Relaxed structures from a DFT study of SiF3 adsorbed on Ni/Si-terminated NiSi(111)

They can include metastable forms and reference structures, such as a clean host or a free molecule. Learned potentials proposed many of the starting structures, and made any amorphous part.

A slab (F3Ni42Si49), relaxed in rev-vdW-DF2 with the first 51 atoms held:
94
Lattice="12.2077 0 0 -3.6401 9.4845 0 0 0 25" pbc="T T F"
Si 10.925 0.632 6
Si 5.643 3.794 6
Si 0.36 6.955 6
Ni 10.224 2.833 6.214
Ni 4.942 5.995 6.214
Ni -0.341 9.156 6.214
Si 5.426 0.475 6.349
Si 0.144 3.637 6.349
Si 7.069 6.798 6.349
Si 1.746 1.488 6.425
Si 8.671 4.65 6.425
Si 3.389 7.811 6.425
Ni 3.874 2.291 6.56
Ni -1.409 5.453 6.56
Ni 5.516 8.614 6.56
Si 8.455 1.331 6.774
Si 3.172 4.492 6.774
Si -2.11 7.654 6.774
Ni 6.365 2.25 7.511
Ni 1.083 5.412 7.511
Ni 8.008 8.573 7.511
Ni -0.119 1.743 7.78
Ni 6.806 4.905 7.78
Ni 1.523 8.066 7.78
Si 9.998 2.662 8.517
Si 4.716 5.824 8.517
Si -0.567 8.985 8.517
Ni 2.372 1.702 8.731
Ni 9.297 4.863 8.731
Ni 4.015 8.025 8.731
Si 6.102 0.357 8.942
Si 4.499 2.505 8.866
Si 0.82 3.518 8.942
Si -0.783 5.667 8.866
Si 7.745 6.68 8.942
Si 6.142 8.828 8.866
Ni 8.229 1.16 9.077
Ni 2.947 4.321 9.077
Ni -2.336 7.483 9.077
Si 0.603 0.2 9.291
Si 7.528 3.361 9.291
Si 2.246 6.522 9.291
Ni 10.721 1.119 10.028
Ni 5.438 4.28 10.028
Ni 0.156 7.441 10.028
Ni 4.236 0.612 10.296
Ni -1.046 3.773 10.296
Ni 5.879 6.934 10.296
Si 2.147 1.531 11.033
Si 9.072 4.692 11.033
Si 3.789 7.854 11.033
Ni 6.721 0.555 11.232
Ni 1.44 3.72 11.229
Ni 8.349 6.886 11.261
Si 8.858 1.354 11.409
Si 3.579 4.509 11.426
Si -1.71 7.662 11.418
Si 5.168 2.367 11.482
Si -0.116 5.529 11.499
Si 6.809 8.704 11.46
Ni 0.379 0.006 11.578
Ni 7.303 3.17 11.575
Ni 2.026 6.33 11.579
Si -0.315 2.228 11.792
Si 6.605 5.379 11.768
Si 1.321 8.546 11.799
Ni 9.77 3.14 12.542
Ni -0.801 9.457 12.542
Ni 4.475 6.298 12.588
Ni 4.927 8.951 12.823
Ni 3.284 2.606 12.855
Ni -2.012 5.78 12.869
Si 6.561 0.269 13.641
Si 1.277 3.457 13.637
Ni 5.734 2.508 13.705
Ni 0.437 5.69 13.725
Si 8.155 6.608 13.665
Ni 7.363 8.849 13.678
Si 0.927 0.033 13.935
Si 7.867 3.186 13.936
Ni 6.427 4.998 13.943
Si 2.568 6.389 13.949
Si 9.508 1.227 14.02
Ni -0.494 1.864 13.982
Si 4.218 4.379 14.017
Si -1.075 7.564 14.035
Ni 1.129 8.192 13.992
Si 4.204 0.909 14.228
Si -1.082 4.069 14.235
Si 5.79 7.269 14.25
Si 5.297 7.436 16.529
F 4.726 8.885 16.898
F 4.21 6.383 17.045
F 6.605 7.218 17.417

A slab (F3Ni42Si49), relaxed in rev-vdW-DF2 with the first 51 atoms held:
94
Lattice="12.2077 0 0 -3.6401 9.4845 0 0 0 25" pbc="T T F"
Si 10.925 0.632 6
Si 5.643 3.794 6
Si 0.36 6.955 6
Ni 10.224 2.833 6.214
Ni 4.942 5.995 6.214
Ni -0.341 9.156 6.214
Si 5.426 0.475 6.349
Si 0.144 3.637 6.349
Si 7.069 6.798 6.349
Si 1.746 1.488 6.425
Si 8.671 4.65 6.425
Si 3.389 7.811 6.425
Ni 3.874 2.291 6.56
Ni -1.409 5.453 6.56
Ni 5.516 8.614 6.56
Si 8.455 1.331 6.774
Si 3.172 4.492 6.774
Si -2.11 7.654 6.774
Ni 6.365 2.25 7.511
Ni 1.083 5.412 7.511
Ni 8.008 8.573 7.511
Ni -0.119 1.743 7.78
Ni 6.806 4.905 7.78
Ni 1.523 8.066 7.78
Si 9.998 2.662 8.517
Si 4.716 5.824 8.517
Si -0.567 8.985 8.517
Ni 2.372 1.702 8.731
Ni 9.297 4.863 8.731
Ni 4.015 8.025 8.731
Si 6.102 0.357 8.942
Si 4.499 2.505 8.866
Si 0.82 3.518 8.942
Si -0.783 5.667 8.866
Si 7.745 6.68 8.942
Si 6.142 8.828 8.866
Ni 8.229 1.16 9.077
Ni 2.947 4.321 9.077
Ni -2.336 7.483 9.077
Si 0.603 0.2 9.291
Si 7.528 3.361 9.291
Si 2.246 6.522 9.291
Ni 10.721 1.119 10.028
Ni 5.438 4.28 10.028
Ni 0.156 7.441 10.028
Ni 4.236 0.612 10.296
Ni -1.046 3.773 10.296
Ni 5.879 6.934 10.296
Si 2.147 1.531 11.033
Si 9.072 4.692 11.033
Si 3.789 7.854 11.033
Ni 6.721 0.555 11.232
Ni 1.44 3.721 11.229
Ni 8.349 6.887 11.261
Si 8.858 1.355 11.409
Si 3.58 4.509 11.426
Si -1.71 7.662 11.418
Si 5.168 2.367 11.482
Si -0.116 5.529 11.5
Si 6.809 8.704 11.46
Ni 0.379 0.006 11.578
Ni 7.303 3.17 11.575
Ni 2.026 6.33 11.579
Si -0.315 2.228 11.792
Si 6.605 5.379 11.769
Si 1.321 8.546 11.799
Ni 9.77 3.141 12.543
Ni -0.801 9.457 12.542
Ni 4.475 6.299 12.588
Ni 4.927 8.952 12.823
Ni 3.283 2.606 12.855
Ni -2.012 5.781 12.869
Si 6.561 0.271 13.641
Si 1.277 3.458 13.637
Ni 5.733 2.51 13.705
Ni 0.437 5.691 13.725
Si 8.155 6.608 13.665
Ni 7.363 8.85 13.678
Si 0.927 0.033 13.935
Si 7.867 3.187 13.936
Ni 6.426 5 13.943
Si 2.568 6.39 13.949
Si 9.508 1.228 14.019
Ni -0.493 1.865 13.982
Si 4.217 4.38 14.017
Si -1.075 7.564 14.035
Ni 1.129 8.193 13.992
Si 4.204 0.91 14.228
Si -1.082 4.069 14.235
Si 5.79 7.271 14.251
Si 5.295 7.442 16.529
F 4.758 8.902 16.902
F 4.181 6.413 17.037
F 6.594 7.188 17.421

A slab (F3Ni42Si49), relaxed in rev-vdW-DF2 with the first 51 atoms held:
94
Lattice="12.2077 0 0 -3.6401 9.4845 0 0 0 25" pbc="T T F"
Si 10.925 0.632 6
Si 5.643 3.794 6
Si 0.36 6.955 6
Ni 10.224 2.833 6.214
Ni 4.942 5.995 6.214
Ni -0.341 9.156 6.214
Si 5.426 0.475 6.349
Si 0.144 3.637 6.349
Si 7.069 6.798 6.349
Si 1.746 1.488 6.425
Si 8.671 4.65 6.425
Si 3.389 7.811 6.425
Ni 3.874 2.291 6.56
Ni -1.409 5.453 6.56
Ni 5.516 8.614 6.56
Si 8.455 1.331 6.774
Si 3.172 4.492 6.774
Si -2.11 7.654 6.774
Ni 6.365 2.25 7.511
Ni 1.083 5.412 7.511
Ni 8.008 8.573 7.511
Ni -0.119 1.743 7.78
Ni 6.806 4.905 7.78
Ni 1.523 8.066 7.78
Si 9.998 2.662 8.517
Si 4.716 5.824 8.517
Si -0.567 8.985 8.517
Ni 2.372 1.702 8.731
Ni 9.297 4.863 8.731
Ni 4.015 8.025 8.731
Si 6.102 0.357 8.942
Si 4.499 2.505 8.866
Si 0.82 3.518 8.942
Si -0.783 5.667 8.866
Si 7.745 6.68 8.942
Si 6.142 8.828 8.866
Ni 8.229 1.16 9.077
Ni 2.947 4.321 9.077
Ni -2.336 7.483 9.077
Si 0.603 0.2 9.291
Si 7.528 3.361 9.291
Si 2.246 6.522 9.291
Ni 10.721 1.119 10.028
Ni 5.438 4.28 10.028
Ni 0.156 7.441 10.028
Ni 4.236 0.612 10.296
Ni -1.046 3.773 10.296
Ni 5.879 6.934 10.296
Si 2.147 1.531 11.033
Si 9.072 4.692 11.033
Si 3.789 7.854 11.033
Ni 6.722 0.559 11.229
Ni 8.364 6.878 11.232
Ni 1.424 3.725 11.261
Si 8.862 1.347 11.426
Si 3.572 4.5 11.418
Si -1.708 7.677 11.409
Si 5.167 2.368 11.499
Si -0.116 5.542 11.46
Si 6.81 8.69 11.483
Ni 0.378 0.008 11.575
Ni 7.309 3.168 11.579
Ni 2.022 6.329 11.578
Si -0.32 2.218 11.769
Si 6.604 5.385 11.799
Si 1.328 8.551 11.792
Ni 4.481 6.296 12.542
Ni -0.795 9.463 12.542
Ni 9.758 3.136 12.588
Ni -1.998 5.79 12.823
Ni 3.271 2.619 12.869
Ni 4.926 8.928 12.855
Si 6.56 0.296 13.637
Si 8.203 6.593 13.641
Ni 5.72 2.528 13.725
Si 1.23 3.446 13.665
Ni 0.438 5.687 13.678
Ni 7.376 8.831 13.705
Si 0.942 0.024 13.936
Ni -0.498 1.837 13.942
Si 7.851 3.228 13.949
Si 2.569 6.356 13.935
Si 9.501 1.218 14.017
Si 4.207 4.402 14.035
Ni 6.412 5.03 13.992
Si -1.058 7.551 14.019
Ni 1.149 8.187 13.982
Si 4.2 0.907 14.235
Si 5.846 7.232 14.228
Si -1.136 4.108 14.25
Si -1.631 4.277 16.529
F 10.003 5.724 16.895
F 9.491 3.222 17.044
F -0.325 4.062 17.419

A slab (F3Ni42Si49), relaxed in rev-vdW-DF2 with the first 51 atoms held:
94
Lattice="12.2077 0 0 -3.6401 9.4845 0 0 0 25" pbc="T T F"
Si 10.925 0.632 6
Si 5.643 3.794 6
Si 0.36 6.955 6
Ni 10.224 2.833 6.214
Ni 4.942 5.995 6.214
Ni -0.341 9.156 6.214
Si 5.426 0.475 6.349
Si 0.144 3.637 6.349
Si 7.069 6.798 6.349
Si 1.746 1.488 6.425
Si 8.671 4.65 6.425
Si 3.389 7.811 6.425
Ni 3.874 2.291 6.56
Ni -1.409 5.453 6.56
Ni 5.516 8.614 6.56
Si 8.455 1.331 6.774
Si 3.172 4.492 6.774
Si -2.11 7.654 6.774
Ni 6.365 2.25 7.511
Ni 1.083 5.412 7.511
Ni 8.008 8.573 7.511
Ni -0.119 1.743 7.78
Ni 6.806 4.905 7.78
Ni 1.523 8.066 7.78
Si 9.998 2.662 8.517
Si 4.716 5.824 8.517
Si -0.567 8.985 8.517
Ni 2.372 1.702 8.731
Ni 9.297 4.863 8.731
Ni 4.015 8.025 8.731
Si 6.102 0.357 8.942
Si 4.499 2.505 8.866
Si 0.82 3.518 8.942
Si -0.783 5.667 8.866
Si 7.745 6.68 8.942
Si 6.142 8.828 8.866
Ni 8.229 1.16 9.077
Ni 2.947 4.321 9.077
Ni -2.336 7.483 9.077
Si 0.603 0.2 9.291
Si 7.528 3.361 9.291
Si 2.246 6.522 9.291
Ni 10.721 1.119 10.028
Ni 5.438 4.28 10.028
Ni 0.156 7.441 10.028
Ni 4.236 0.612 10.296
Ni -1.046 3.773 10.296
Ni 5.879 6.934 10.296
Si 2.147 1.531 11.033
Si 9.072 4.692 11.033
Si 3.789 7.854 11.033
Ni 6.722 0.559 11.229
Ni 8.364 6.878 11.232
Ni 1.424 3.725 11.261
Si 8.862 1.347 11.426
Si 3.572 4.5 11.418
Si -1.708 7.677 11.409
Si 5.167 2.367 11.499
Si -0.116 5.542 11.46
Si 6.81 8.69 11.482
Ni 0.378 0.008 11.575
Ni 7.309 3.168 11.578
Ni 2.022 6.329 11.578
Si -0.32 2.217 11.768
Si 6.604 5.384 11.799
Si 1.328 8.551 11.792
Ni 4.482 6.296 12.542
Ni -0.795 9.463 12.542
Ni 9.758 3.137 12.588
Ni -1.998 5.79 12.823
Ni 3.271 2.619 12.869
Ni 4.926 8.928 12.855
Si 6.56 0.296 13.637
Si 8.203 6.592 13.641
Ni 5.72 2.528 13.725
Si 1.23 3.446 13.665
Ni 0.438 5.687 13.678
Ni 7.376 8.831 13.705
Si 0.942 0.024 13.936
Ni -0.498 1.836 13.942
Si 7.851 3.227 13.948
Si 2.569 6.356 13.935
Si 9.501 1.218 14.017
Si 4.207 4.402 14.035
Ni 6.412 5.03 13.992
Si -1.057 7.55 14.02
Ni 1.149 8.187 13.982
Si 4.2 0.907 14.235
Si 5.846 7.232 14.228
Si -1.135 4.108 14.25
Si -1.626 4.272 16.53
F -2.152 5.734 16.909
F 9.46 3.25 17.034
F -0.329 4.004 17.419

A slab (F3Ni42Si49), relaxed in rev-vdW-DF2 with the first 51 atoms held:
94
Lattice="12.2077 0 0 -3.6401 9.4845 0 0 0 25" pbc="T T F"
Si 10.925 0.632 6
Si 5.643 3.794 6
Si 0.36 6.955 6
Ni 10.224 2.833 6.214
Ni 4.942 5.995 6.214
Ni -0.341 9.156 6.214
Si 5.426 0.475 6.349
Si 0.144 3.637 6.349
Si 7.069 6.798 6.349
Si 1.746 1.488 6.425
Si 8.671 4.65 6.425
Si 3.389 7.811 6.425
Ni 3.874 2.291 6.56
Ni -1.409 5.453 6.56
Ni 5.516 8.614 6.56
Si 8.455 1.331 6.774
Si 3.172 4.492 6.774
Si -2.11 7.654 6.774
Ni 6.365 2.25 7.511
Ni 1.083 5.412 7.511
Ni 8.008 8.573 7.511
Ni -0.119 1.743 7.78
Ni 6.806 4.905 7.78
Ni 1.523 8.066 7.78
Si 9.998 2.662 8.517
Si 4.716 5.824 8.517
Si -0.567 8.985 8.517
Ni 2.372 1.702 8.731
Ni 9.297 4.863 8.731
Ni 4.015 8.025 8.731
Si 6.102 0.357 8.942
Si 4.499 2.505 8.866
Si 0.82 3.518 8.942
Si -0.783 5.667 8.866
Si 7.745 6.68 8.942
Si 6.142 8.828 8.866
Ni 8.229 1.16 9.077
Ni 2.947 4.321 9.077
Ni -2.336 7.483 9.077
Si 0.603 0.2 9.291
Si 7.528 3.361 9.291
Si 2.246 6.522 9.291
Ni 10.721 1.119 10.028
Ni 5.438 4.28 10.028
Ni 0.156 7.441 10.028
Ni 4.236 0.612 10.296
Ni -1.046 3.773 10.296
Ni 5.879 6.934 10.296
Si 2.147 1.531 11.033
Si 9.072 4.692 11.033
Si 3.789 7.854 11.033
Ni 6.725 0.556 11.227
Ni 1.439 3.722 11.238
Ni 8.365 6.878 11.228
Si 8.863 1.34 11.414
Si 3.578 4.508 11.412
Si -1.709 7.658 11.401
Si 5.174 2.377 11.47
Si -0.122 5.528 11.462
Si 6.818 8.691 11.483
Ni 0.388 0.001 11.581
Ni 7.309 3.163 11.582
Ni 2.02 6.325 11.566
Si -0.318 2.222 11.794
Si 6.608 5.385 11.791
Si 1.328 8.546 11.812
Ni 9.768 3.134 12.54
Ni 4.484 6.299 12.544
Ni -0.801 9.444 12.546
Ni 3.286 2.624 12.848
Ni -1.996 5.766 12.861
Ni 4.937 8.927 12.852
Si 6.591 0.294 13.625
Si 1.273 3.43 13.644
Si 8.195 6.599 13.635
Ni 5.733 2.522 13.71
Ni 0.446 5.653 13.668
Ni 7.363 8.837 13.716
Si 7.87 3.199 13.947
Si 2.57 6.359 13.903
Si 0.924 0.033 13.951
Si 9.503 1.236 14.035
Ni -0.497 1.853 13.986
Si 4.219 4.403 14.035
Ni 6.427 5.015 13.981
Si -1.086 7.554 13.994
Si 4.22 0.922 14.129
Ni 1.114 8.194 14.107
Si -1.084 4.057 14.23
Si 5.845 7.222 14.236
Si 1.102 8.29 16.343
F 2.379 9.073 16.93
F 1.172 6.836 17.021
F -0.167 8.991 17.044
